Relaxed structures: amorphous Mo55B40W5

A learned potential made each cell by melting and quenching, and DFT then relaxed it at 0 K.

A cell of the glass, with its volume free (40 B, 55 Mo and 5 W atoms), relaxed in r2SCAN:
100
Lattice="10.6016 0 0 0 10.6016 0 0 0 10.6016" pbc="T T T"
Mo 5.181 2.862 0.086
B 6.836 4.282 0.371
Mo 8.067 10.222 0.415
Mo 2.299 2.682 0.539
Mo 8 2.369 0.711
Mo 4.03 8.476 0.716
Mo 2.034 0.008 0.756
B 6.198 1.061 0.838
Mo 0.659 5.39 1.228
Mo 9.608 7.872 1.184
B 5.643 10.04 1.194
Mo 6.687 7.997 1.364
Mo 8.536 5.159 1.51
W 5.278 5.509 1.617
B 2.98 6.368 1.619
B 0.906 8.934 1.623
Mo 10.478 2.908 1.788
B 4.022 3.351 1.942
Mo 9.953 0.226 2.088
Mo 4.365 1.008 2.279
Mo 6.316 3.286 2.737
B 8.391 9.077 2.665
B 5.03 9.327 2.728
B 9.824 6.451 2.838
Mo 6.916 0.172 2.929
B 8.296 7.249 2.886
B 8.483 1.811 2.996
B 8.545 3.516 2.975
Mo 2.569 4.576 3.104
B 10.587 9.025 3.146
Mo 1.873 1.807 3.2
Mo 1.334 7.177 3.209
Mo 4.089 7.382 3.322
Mo 2.505 9.691 3.262
B 4.093 2.852 3.668
W 10.268 4.615 3.82
B 0.516 0.039 3.944
Mo 7.575 5.43 3.99
Mo 6.738 8.164 4.133
B 3.55 1.203 4.513
B 7.834 1.417 4.57
Mo 10.067 1.877 4.638
B 1.217 3.321 4.634
Mo 4.955 4.963 4.748
Mo 9.085 9.969 4.733
B 0.58 9.019 4.772
B 2.872 6.163 4.855
Mo 4.728 9.963 4.971
Mo 5.657 1.927 5.088
Mo 9.628 7.233 5.054
B 6.939 10.567 5.238
B 9.086 5.049 5.581
Mo 1.815 0.164 5.719
Mo 3.082 3.164 5.687
B 6.554 6.429 5.89
Mo 1.076 5.139 5.95
Mo 4.492 7.415 5.998
Mo 1.853 7.871 6.003
Mo 7.071 3.995 6.113
B 0.944 2.672 6.252
B 3.403 5.394 6.413
Mo 7.176 8.643 6.518
B 3.376 9.402 6.639
B 6.012 0.343 6.796
Mo 8.094 1.279 6.774
Mo 9.587 3.488 7.049
B 0.179 6.841 7.208
Mo 9.913 9.025 7.212
B 5.971 2.201 7.29
Mo 3.899 1.1 7.366
Mo 8.512 6.146 7.377
Mo 0.201 0.985 7.634
Mo 4.456 3.924 7.983
Mo 5.669 6.297 8.013
B 0.238 5.172 8.063
Mo 5.122 9.235 8.091
Mo 2.407 6.258 8.184
W 1.671 3.315 8.31
B 0.938 8.019 8.273
Mo 7.156 3.614 8.727
Mo 2.507 9.419 8.652
B 8.949 0.139 8.822
B 8.78 2.009 8.891
Mo 6.642 0.825 9.028
W 7.813 8.6 9.053
B 2.133 1.199 9.206
B 3.504 2.398 9.225
B 3.942 7.464 9.276
Mo 10.08 6.808 9.415
Mo 9.683 4.067 9.713
B 1.113 5.131 9.663
B 5.638 7.704 9.829
B 5.553 4.891 9.892
Mo 10.589 9.509 9.925
Mo 7.416 6.196 10.029
Mo 4.215 0.454 10.142
Mo 10.562 1.554 10.197
B 5.953 9.415 10.199
W 3.295 5.023 10.465
Mo 1.799 7.525 10.559

A cell of the glass, with its volume free (40 B, 55 Mo and 5 W atoms), relaxed in r2SCAN:
100
Lattice="10.629 0 0 0 10.629 0 0 0 10.629" pbc="T T T"
Mo 9.08 2.713 0.085
Mo 7.221 7.728 0.097
B 3.513 0.739 0.163
Mo 3.134 8.985 0.342
Mo 2.886 5.818 0.375
Mo 5.478 10.035 0.602
W 6.569 3.563 0.718
Mo 1.512 1.751 0.753
B 1.505 7.62 0.842
Mo 0.273 9.539 0.786
B 4.528 4.364 0.91
Mo 8.625 5.679 0.988
B 9.881 0.9 1.137
B 9.127 8.095 1.226
B 6.526 1.274 1.293
B 2.848 3.685 1.268
Mo 0.488 4.375 1.337
W 7.997 10.066 1.388
Mo 5.441 6.481 1.538
Mo 4.482 2.106 1.723
B 10.267 2.329 2.023
B 6.293 8.588 2.176
B 4.565 8.803 2.257
Mo 2.938 10.611 2.274
Mo 0.084 7.156 2.472
Mo 2.836 7.439 2.733
B 9.505 9.056 2.688
Mo 8.03 1.761 2.823
W 7.721 4.443 2.994
Mo 3.727 4.865 3.04
B 9.765 5.261 2.982
Mo 7.887 7.314 3.088
Mo 1.978 2.529 3.157
W 0.138 0.357 3.255
Mo 5.673 0.025 3.387
B 5.861 5.466 3.603
B 8.476 10.242 3.631
B 3.869 9.264 3.765
B 4.025 1.725 3.884
Mo 10.047 3.249 3.954
Mo 1.243 5.227 3.997
Mo 5.36 7.615 4.194
Mo 5.715 3.108 4.354
B 1.263 7.569 4.358
B 7.912 2.942 4.781
B 2.697 8.516 4.774
B 1.116 9.29 4.837
Mo 2.722 0.211 4.916
Mo 9.625 8.767 4.93
B 4.836 5.214 5.019
B 6.978 1.355 5.089
B 0.992 1.749 5.112
Mo 9.595 5.959 5.181
Mo 9.144 1.066 5.34
Mo 3.015 3.461 5.325
B 7.652 7.435 5.344
Mo 7.095 5.328 5.502
Mo 7.028 9.559 5.551
Mo 3.1 6.457 5.676
Mo 5.022 1.059 6.153
B 1.338 5.182 6.203
Mo 0.141 3.273 6.502
Mo 0.549 0.024 6.578
Mo 0.783 7.581 6.562
B 7.476 0.681 6.81
Mo 5.748 7.262 6.838
B 8.737 4.651 6.894
Mo 3.274 9.182 6.937
B 8.877 9.951 6.911
Mo 7.272 2.907 7.017
Mo 4.865 4.252 7.124
B 5.414 9.545 7.215
Mo 2.738 1.872 7.329
Mo 8.609 7.528 7.452
B 3.817 6.58 7.808
Mo 10.48 5.558 7.913
B 1.343 9.135 7.897
B 5.232 2.245 8.064
Mo 2.483 4.772 8.112
Mo 9.163 1.26 8.201
B 9.218 3.572 8.24
Mo 7.182 9.576 8.546
B 6.794 7.147 8.712
Mo 10.067 9.275 8.817
Mo 4.555 0.229 8.875
Mo 0.673 2.834 9.035
B 6.069 3.551 8.973
Mo 7.748 5.127 8.984
Mo 1.946 7.443 9.063
W 1.933 0.107 9.178
Mo 4.783 8.155 9.182
Mo 6.769 1.434 9.623
Mo 5.13 5.597 9.556
Mo 3.896 2.904 9.765
B 1.008 5.132 9.776
B 9.859 4.615 9.915
B 10.563 0.804 10.004
B 8.913 0.272 10.19
Mo 10.321 6.908 10.253
B 2.023 3.874 10.359

A cell of the glass, with its volume free (40 B, 55 Mo and 5 W atoms), relaxed in r2SCAN:
100
Lattice="10.6127 0 0 0 10.6127 0 0 0 10.6127" pbc="T T T"
Mo 0.337 9.172 0.002
Mo 2.451 3.075 0.06
B 1.279 5.413 0.061
B 7.469 9.608 0.405
B 0.043 6.747 0.618
B 2.967 5.308 0.676
Mo 4.527 7.252 0.789
Mo 7.695 1.307 0.92
W 4.762 1.822 0.915
B 9.321 2.986 0.944
Mo 7.206 3.852 0.88
Mo 2.067 7.469 1.056
B 5.961 5.628 1.321
Mo 0.089 1.294 1.381
B 2.421 1.143 1.537
B 3.508 9.261 1.618
Mo 5.722 9.955 1.745
Mo 6.909 7.612 2.008
B 0.043 7.932 1.957
Mo 8.966 9.557 2.192
B 3.063 2.498 2.339
Mo 4.419 4.271 2.263
Mo 1.648 4.498 2.43
Mo 9.374 6.14 2.462
W 1.51 9.757 2.525
B 3.239 6.158 2.607
B 5.061 6.417 2.799
B 7.701 0.709 3.031
Mo 8.824 3.162 2.998
B 9.42 0.926 3.237
B 1.834 1.476 3.212
W 3.859 0.381 3.296
Mo 6.883 5.229 3.338
Mo 5.972 2.055 3.363
Mo 3.91 8.218 3.53
B 10.005 7.952 3.594
B 10.51 4.673 3.676
Mo 1.389 6.945 3.723
B 5.923 7.19 4.213
Mo 6.682 9.646 4.166
B 5.41 3.969 4.346
Mo 0.225 2.417 4.421
Mo 3.266 2.977 4.518
Mo 10.377 9.918 4.64
B 7.237 3.534 4.743
Mo 8.148 7.58 4.687
B 1.943 8.961 4.747
W 4.096 5.725 4.843
Mo 8.07 1.357 5.193
Mo 9.078 5.057 5.231
Mo 2.041 0.578 5.443
B 3.536 9.529 5.359
Mo 1.294 4.857 5.483
Mo 4.996 0.704 5.755
Mo 0.038 7.498 5.974
Mo 6.514 5.518 6.066
Mo 5.393 8.335 6.144
B 10.473 0.904 6.27
B 1.72 2.819 6.26
Mo 5.495 3.056 6.317
B 7.756 3.357 6.362
B 6.828 10.229 6.371
Mo 2.689 7.581 6.499
B 3.327 2.043 6.645
Mo 8.896 9.655 6.677
Mo 9.886 3.019 6.879
B 10.395 5.491 7.101
B 4.546 6.406 7.131
Mo 3.349 4.282 7.323
B 1.51 5.94 7.343
B 5.612 10.219 7.612
Mo 8.495 6.631 7.658
Mo 3.403 10.187 7.685
Mo 7.342 1.356 7.849
B 6.171 6.89 7.789
Mo 0.766 9.736 7.817
B 9.819 0.963 7.861
Mo 1.671 1.767 8.224
B 5.365 5.299 8.235
B 9.424 4.716 8.362
Mo 7.329 3.963 8.506
B 9.554 8.523 8.535
Mo 7.226 8.857 8.482
Mo 4.465 2.039 8.647
Mo 0.963 4.22 8.621
Mo 4.597 8.23 8.844
Mo 0.515 7.036 8.989
B 2.309 8.449 8.983
Mo 3.036 6.156 9.181
Mo 9.704 2.516 9.531
Mo 8.995 10.472 9.644
B 0.492 0.657 9.692
Mo 5.854 0.075 9.78
B 6.35 2.388 9.918
Mo 6.692 6.284 9.911
W 4.824 4.29 10.202
Mo 2.708 10.513 10.369
Mo 9.416 5.087 10.466
B 6.207 8.472 10.538
Mo 8.684 7.729 10.57

A cell of the glass, with its volume free (40 B, 55 Mo and 5 W atoms), relaxed in r2SCAN:
100
Lattice="10.6105 0 0 0 10.6105 0 0 0 10.6105" pbc="T T T"
B 0.657 8.958 0.093
Mo 1.416 0.563 0.244
Mo 9.04 1.732 0.338
B 2.097 7.823 0.257
B 0.998 4.265 0.477
B 3.666 4.585 0.483
B 0.5 2.613 0.605
Mo 3.765 9.6 0.607
B 3.525 1.375 0.698
B 10.434 5.787 0.672
Mo 6.209 7.974 0.813
Mo 8.002 5.632 0.894
Mo 9.286 8.059 0.913
B 10.037 10.148 1.051
B 5.983 10.237 1.28
B 4.714 3.4 1.358
Mo 2.116 5.861 1.414
B 3.483 7.614 1.472
Mo 2.391 2.963 1.913
Mo 5.097 5.839 1.948
Mo 6.973 3.533 2.106
B 7.388 9.31 2.101
Mo 1.332 8.883 2.154
Mo 7.699 0.853 2.327
Mo 10.23 4.001 2.319
Mo 5.019 1.434 2.391
Mo 0.088 1.194 2.49
Mo 2.633 0.445 2.783
Mo 10.285 6.592 2.985
Mo 4.621 8.852 3.028
B 8.235 5.294 3.086
B 1.572 4.66 3.242
Mo 7.431 7.406 3.353
Mo 9.361 9.469 3.382
Mo 2.752 6.988 3.621
Mo 3.786 4.419 3.844
B 5.007 6.772 4.015
B 3.583 2.194 4.051
B 8.206 3.897 4.07
B 0.93 8.232 4.199
Mo 9.059 1.876 4.339
B 2.577 9.144 4.376
W 6.108 2.662 4.589
Mo 1.445 2.618 4.712
Mo 6.867 10.567 4.664
Mo 6.424 5.246 4.763
B 8.917 5.61 4.753
Mo 4.254 0.219 4.874
Mo 0.834 10.424 4.978
Mo 0.83 5.281 5.141
B 7.854 8.725 5.142
Mo 9.85 7.803 5.53
Mo 5.528 8.26 5.669
Mo 3.733 6.114 5.881
B 4.779 4.141 6.042
B 2.608 4.112 6.106
B 5.773 1.288 6.151
B 7.507 1.633 6.182
B 10.278 1.918 6.206
W 8.816 3.81 6.255
Mo 1.756 7.741 6.272
Mo 9.178 10.503 6.347
Mo 7.705 6.78 6.384
Mo 3.706 2.14 6.644
B 7.419 9.137 6.784
Mo 3.179 9.862 6.816
B 1.884 5.513 7.119
B 0.429 9.341 7.136
Mo 6.291 3.214 7.411
Mo 0.808 3.456 7.51
Mo 10.231 5.849 7.493
Mo 1.203 0.929 7.59
Mo 5.585 5.926 7.629
B 4.137 7.876 7.639
Mo 5.959 0.296 7.961
B 2.932 6.646 7.991
W 3.586 4.431 8.149
Mo 8.67 1.821 8.245
B 8.053 10.07 8.178
Mo 9.166 8.063 8.288
Mo 6.412 8.263 8.571
W 7.84 5.14 8.654
B 4.688 2.534 8.811
Mo 2.002 8.778 8.887
B 4.342 9.164 8.866
Mo 3.636 0.639 9.147
Mo 10.176 10.245 9.226
B 0.186 1.937 9.396
Mo 1.385 5.859 9.414
Mo 2.346 2.899 9.749
Mo 9.882 4.015 9.794
B 9.59 6.355 9.807
B 6.333 6.367 9.89
Mo 4.073 6.893 9.928
B 7.885 7.263 9.949
B 5.556 9.929 10.03
Mo 5.603 4.3 10.087
B 7.662 3.364 10.222
W 7.781 10.033 10.376
Mo 6.104 1.67 10.463

A cell of the glass, with its volume free (40 B, 55 Mo and 5 W atoms), relaxed in r2SCAN:
100
Lattice="10.6061 0 0 0 10.6061 0 0 0 10.6061" pbc="T T T"
B 7.226 2.462 0.086
Mo 6.04 6.175 0.19
Mo 5.784 9.063 0.229
Mo 4.917 3.6 0.319
Mo 8.684 8.437 0.251
Mo 0.512 6.989 0.465
B 7.229 4.312 0.617
Mo 10.11 1.86 0.694
Mo 4.071 0.988 0.828
B 6.047 1.62 0.934
Mo 0.106 4.472 0.925
Mo 3.008 8.86 1.031
W 7.859 0.412 1.111
Mo 3.085 5.891 1.183
Mo 2.233 2.945 1.526
B 6.929 7.731 1.47
W 10.538 9.708 1.54
B 6.239 4.597 2.077
Mo 8.233 6.041 2.068
Mo 8.292 3.149 2.34
B 10.555 6.155 2.457
B 9.934 7.752 2.475
Mo 5.27 10.242 2.616
Mo 1.993 0.13 2.704
B 0.039 3.057 2.766
Mo 5.413 6.893 2.922
Mo 5.962 2.184 3.004
Mo 4.12 4.052 3.03
B 9.809 4.687 2.971
Mo 1.657 7.708 2.956
Mo 8.008 8.909 3.05
B 3.654 1.697 3.148
B 3.706 8.844 3.188
B 7.399 0.473 3.521
Mo 9.769 0.999 3.467
B 3.285 6.11 3.528
Mo 1.4 4.883 3.553
Mo 1.756 2.426 4.288
Mo 6.824 4.656 4.341
B 7.226 6.966 4.28
B 3.653 7.607 4.4
W 10.488 9.133 4.403
Mo 9.667 6.415 4.523
B 5.802 0.559 4.812
Mo 9.64 3.577 4.821
Mo 5.58 8.828 4.844
Mo 3.384 10.515 4.834
B 1.128 0.358 4.925
B 8.377 10.377 4.868
Mo 4.577 2.511 5.317
Mo 7.496 2.166 5.449
Mo 4.192 5.213 5.426
Mo 1.703 6.867 5.372
Mo 8.222 8.256 5.853
Mo 9.975 0.993 6.143
B 2.761 3.746 6.077
B 10.514 7.967 6.261
Mo 6.172 6.451 6.403
B 6.122 3.825 6.492
Mo 3.771 7.805 6.639
W 2.19 1.653 6.703
Mo 0.698 4.345 6.662
Mo 1.518 9.544 6.749
Mo 8.357 5.114 6.943
Mo 7.212 10.531 6.944
B 9.216 2.966 6.995
Mo 4.52 0.22 7.137
B 2.727 5.341 7.087
B 5.824 8.683 7.118
B 6.069 2.142 7.25
B 9.511 7.058 7.34
Mo 9.606 9.348 7.928
Mo 4.093 3.249 8.024
Mo 1.349 7.049 8.025
B 10.158 5.766 8.281
B 2.395 0.054 8.422
B 1.673 3.004 8.379
Mo 0.355 1.115 8.532
W 7.474 7.87 8.494
B 6.686 5.907 8.567
B 5.939 9.538 8.627
Mo 4.356 6.074 8.658
Mo 8.444 1.472 8.851
Mo 10.061 3.686 8.917
Mo 6.786 3.782 8.881
Mo 3.739 8.95 8.937
B 3.539 1.213 9.041
B 9.876 7.404 9.131
Mo 5.83 1.086 9.396
Mo 2.126 4.852 9.522
B 7.514 10.007 9.462
Mo 1.009 9.089 9.593
Mo 8.619 5.687 9.912
B 2.997 2.667 9.966
B 2.566 7.225 9.964
B 1.176 2.816 10.084
B 9.716 10.519 10.123
B 4.247 7.404 10.523
Mo 1.81 0.67 10.596
B 8.614 3.481 10.569

A cell of the glass, with its volume free (40 B, 55 Mo and 5 W atoms), relaxed in r2SCAN:
100
Lattice="10.6098 0 0 0 10.6098 0 0 0 10.6098" pbc="T T T"
Mo 2.945 8.393 0.039
Mo 7.923 4.292 0.137
Mo 0.076 8.961 0.228
B 1.811 10.561 0.272
B 8.959 2.222 0.393
B 6.092 0.854 0.805
B 7.148 2.237 0.836
Mo 10.351 3.989 0.775
B 8.593 8.736 0.813
Mo 4.806 3.184 0.919
Mo 5.37 7.422 0.897
Mo 8.371 0.229 1.421
B 2.564 1.15 1.395
B 5.862 5.11 1.403
Mo 0.203 1.263 1.517
Mo 3.515 5.669 1.46
Mo 9.683 6.662 1.524
B 1.59 7.404 1.466
Mo 1.973 3.38 1.781
B 7.356 6.04 1.767
W 4.268 10.4 1.836
B 1.096 5.543 1.887
B 8.671 4.843 2.203
B 9.732 9.034 2.424
B 3.847 1.863 2.484
Mo 1.469 9.661 2.515
Mo 7.513 8.269 2.597
W 8.534 2.755 2.808
B 6.121 3.952 2.759
Mo 6.146 1.643 2.876
Mo 3.482 8.062 2.923
B 2.08 5.013 3.325
Mo 5.584 6.142 3.385
B 0.248 2.557 3.455
B 7.76 10.541 3.531
Mo 3.946 3.711 3.646
Mo 1.117 7.027 3.557
B 9.499 7.663 3.604
Mo 2.115 1.345 3.734
Mo 10.413 4.671 3.702
B 3.408 6.027 3.906
W 10.005 0.517 4.126
Mo 8.129 5.985 4.134
Mo 5.688 9.448 4.072
B 1.708 3.505 4.188
B 10.568 8.916 4.161
B 3.287 9.903 4.31
Mo 4.558 1.072 4.873
B 8.68 3.322 4.922
Mo 6.292 3.635 5.018
B 6.574 7.473 4.975
B 4.44 5.135 5.232
Mo 8.316 8.983 5.31
Mo 7.589 1.244 5.397
Mo 1.966 8.478 5.539
W 2.097 5.371 5.619
B 6.128 5.764 5.622
Mo 4.358 7.35 5.65
Mo 10.247 7.025 5.844
B 10.549 9.503 5.827
Mo 0.337 2.909 5.85
B 6.131 10.348 6.021
Mo 1.784 0.408 6.079
Mo 3.149 2.94 6.168
B 6.098 8.641 6.244
W 8.804 4.85 6.448
B 8.742 2.639 6.629
B 0.283 5.047 6.947
Mo 9.778 0.64 6.987
Mo 4.136 9.79 7.01
Mo 7.208 6.841 7.243
Mo 5.465 1.452 7.358
Mo 4.587 5.304 7.414
B 1.112 1.862 7.828
Mo 7.429 9.663 7.805
B 2.989 1.335 7.881
Mo 6.911 3.527 7.87
Mo 2.512 7.16 7.856
Mo 9.918 8.692 7.959
Mo 1.891 4.283 8.25
Mo 9.785 3.225 8.531
Mo 1.742 10.043 8.546
Mo 5.171 7.977 8.63
B 8.048 5.244 8.662
B 5.632 10.309 8.747
Mo 4.237 3.143 8.809
Mo 10.131 6.158 8.796
B 1.078 7.952 9.204
Mo 7.553 1.221 9.398
Mo 10.198 0.761 9.6
Mo 5.845 5.396 9.728
B 3.815 6.46 9.677
Mo 3.971 0.415 9.818
B 6.217 2.972 9.873
Mo 7.927 7.313 9.864
B 8.657 9.575 9.856
Mo 1.875 2.114 9.968
Mo 1.571 5.945 10.306
B 3.004 4.128 10.39
Mo 6.456 9.488 10.583
